Relaxed crystal structures

Fe2Co5Sn (Pbam), relaxed in r2SCAN:
{"group": "Pbam", "cell": {"a": 5.01, "b": 9.808, "c": 4.01}, "sites": [["Fe", "4g", 0.1692, 0.1245, 0], ["Co", "2b", 0, 0, 0.5], ["Co", "4g", 0.1918, 0.3701, 0], ["Co", "4h", 0.1403, 0.7539, 0.5], ["Sn", "2d", 0, 0.5, 0.5]]}

Fe2Co5Ga (Pbam), relaxed in r2SCAN:
{"group": "Pbam", "cell": {"a": 4.869, "b": 9.586, "c": 3.923}, "sites": [["Fe", "4g", 0.1778, 0.1229, 0], ["Co", "2b", 0, 0, 0.5], ["Co", "4g", 0.1849, 0.3764, 0], ["Co", "4h", 0.1386, 0.7531, 0.5], ["Ga", "2d", 0, 0.5, 0.5]]}

Fe2Co5Al (Pbam), relaxed in r2SCAN:
{"group": "Pbam", "cell": {"a": 4.859, "b": 9.534, "c": 3.932}, "sites": [["Fe", "4g", 0.1757, 0.1227, 0], ["Co", "2b", 0, 0, 0.5], ["Co", "4g", 0.1809, 0.3774, 0], ["Co", "4h", 0.1444, 0.7531, 0.5], ["Al", "2d", 0, 0.5, 0.5]]}

TiFe2Co5 (Pbam), relaxed in r2SCAN:
{"group": "Pbam", "cell": {"a": 4.912, "b": 9.588, "c": 3.978}, "sites": [["Fe", "4g", 0.1624, 0.1291, 0], ["Co", "2b", 0, 0, 0.5], ["Co", "4g", 0.1784, 0.3799, 0], ["Co", "4h", 0.1443, 0.7488, 0.5], ["Ti", "2d", 0, 0.5, 0.5]]}

Fe2Co5Be (Pbam), relaxed in r2SCAN:
{"group": "Pbam", "cell": {"a": 4.764, "b": 9.412, "c": 3.833}, "sites": [["Fe", "4g", 0.1808, 0.1213, 0], ["Co", "2b", 0, 0, 0.5], ["Co", "4g", 0.1768, 0.3805, 0], ["Co", "4h", 0.1341, 0.7507, 0.5], ["Be", "2d", 0, 0.5, 0.5]]}
